Relaxed structures: Pnma PtSi(100) on P63/mmc Ru(0001)

2 cells of PtSi(100) on 7 of Ru(0001), with [01-1] along [5-4-10]; the film is strained by +4.3% and −1.0% in the plane and −1.5% along its normal. The learned potential PET-MAD placed the film on the substrate, for up to three pairs of terminations. DFT then relaxed up to 6 Å on each side of the interface, with the rest of the substrate held and the rest of the film rigid, and the same atoms of each slab alone.

The interface (20 Pt, 42 Ru and 20 Si atoms), relaxed in r2SCAN+rVV10:
82
Lattice="-1.3496 7.0126 0 -5.3983 -4.6751 0 0 0 38.4" pbc="T T F"
Ru -5.397 -3.118 6.688
Ru -4.048 -0.78 6.688
Ru -1.349 -0.78 6.688
Ru -5.397 1.557 6.688
Ru -2.698 1.557 6.688
Ru -4.048 3.895 6.688
Ru -1.349 3.895 6.688
Ru -5.398 -1.558 8.74
Ru -2.699 -1.558 8.74
Ru -4.049 0.779 8.74
Ru -1.349 0.78 8.74
Ru -5.398 3.117 8.74
Ru -2.699 3.117 8.74
Ru -1.349 5.455 8.74
Ru -5.399 -3.118 10.892
Ru -4.049 -0.78 10.892
Ru -1.35 -0.78 10.892
Ru -5.399 1.557 10.892
Ru -2.7 1.557 10.892
Ru -4.049 3.895 10.892
Ru -1.35 3.895 10.892
Ru -5.397 -1.551 13.025
Ru -2.698 -1.567 13.044
Ru -4.046 0.775 13.035
Ru -1.342 0.783 13.042
Ru -5.386 3.107 13.031
Ru -2.694 3.126 13.034
Ru -1.345 5.451 13.042
Ru -5.353 -3.108 15.123
Ru -1.363 -0.78 15.146
Ru -4.043 -0.795 15.165
Ru -5.392 1.553 15.166
Ru -2.697 1.585 15.152
Ru -4.023 3.883 15.161
Ru -1.339 3.88 15.185
Ru -3.968 0.708 17.22
Ru -1.313 0.892 17.152
Ru -5.362 3.127 17.216
Ru -1.434 5.43 17.201
Ru -5.401 -1.587 17.251
Ru -2.742 -1.616 17.283
Ru -2.665 3.127 17.282
Si -5.403 1.331 18.95
Si -1.991 -0.125 19.057
Pt -4.191 -0.675 19.742
Pt -1.245 2.137 19.747
Pt -4.608 3.416 19.839
Pt -2.079 5.039 19.834
Si -5.357 -4.307 20.813
Si -3.344 1.552 20.762
Si -2.638 -1.995 21.522
Si -6.011 -0.878 21.483
Pt -3.848 -0.102 22.508
Pt -1.367 1.611 22.566
Pt -4.732 2.775 22.594
Pt -1.826 5.73 22.553
Si -4.637 -2.331 23.553
Si -2.604 3.504 23.559
Si -1.954 -0.008 24.293
Si -5.327 1.161 24.293
Pt -4.096 -0.724 25.279
Pt -1.181 2.219 25.331
Pt -4.554 3.388 25.331
Pt -2.071 5.12 25.279
Si -5.346 -4.34 26.317
Si -3.322 1.504 26.317
Si -2.664 -2.05 27.115
Si -6.038 -0.882 27.115
Pt -3.893 -0.143 27.99
Pt -1.869 5.701 27.99
Pt -1.412 1.583 28.077
Pt -4.786 2.752 28.077
Si -4.66 -2.346 29.191
Si -2.636 3.497 29.191
Si -1.951 0.025 29.915
Si -5.325 1.194 29.915
Pt -4.06 -0.606 30.778
Pt -2.036 5.237 30.778
Pt -1.198 2.196 30.881
Pt -4.572 3.365 30.881
Si -5.35 -4.334 31.718
Si -3.325 1.51 31.718

The strained slab of Pnma PtSi(100) alone (20 Pt and 20 Si atoms), relaxed in r2SCAN+rVV10:
40
Lattice="-1.3496 7.0126 0 -5.3983 -4.6751 0 0 0 25.92" pbc="T T F"
Si -1.871 0 6.569
Si -5.245 1.17 6.567
Pt -3.999 -0.686 7.413
Pt -1.973 5.157 7.414
Pt -4.52 3.259 7.55
Pt -1.147 2.089 7.55
Si -5.271 -4.364 8.395
Si -3.248 1.48 8.395
Si -2.558 -1.978 9.106
Si -5.931 -0.81 9.105
Pt -3.778 -0.044 10.226
Pt -1.754 5.8 10.227
Pt -1.306 1.648 10.328
Pt -4.681 2.816 10.327
Si -4.556 -2.282 11.179
Si -2.532 3.562 11.179
Si -1.875 -0.006 11.982
Si -5.249 1.163 11.982
Pt -4.017 -0.721 12.969
Pt -1.102 2.221 13.021
Pt -4.476 3.39 13.021
Pt -1.992 5.122 12.969
Si -5.267 -4.337 14.007
Si -3.243 1.506 14.007
Si -2.585 -2.048 14.805
Si -5.959 -0.879 14.805
Pt -3.814 -0.141 15.679
Pt -1.79 5.703 15.679
Pt -1.333 1.585 15.766
Pt -4.707 2.754 15.766
Si -4.581 -2.344 16.88
Si -2.557 3.5 16.88
Si -1.872 0.027 17.605
Si -5.246 1.196 17.605
Pt -3.981 -0.604 18.468
Pt -1.957 5.24 18.468
Pt -1.119 2.199 18.57
Pt -4.493 3.367 18.57
Si -5.271 -4.332 19.407
Si -3.246 1.512 19.407
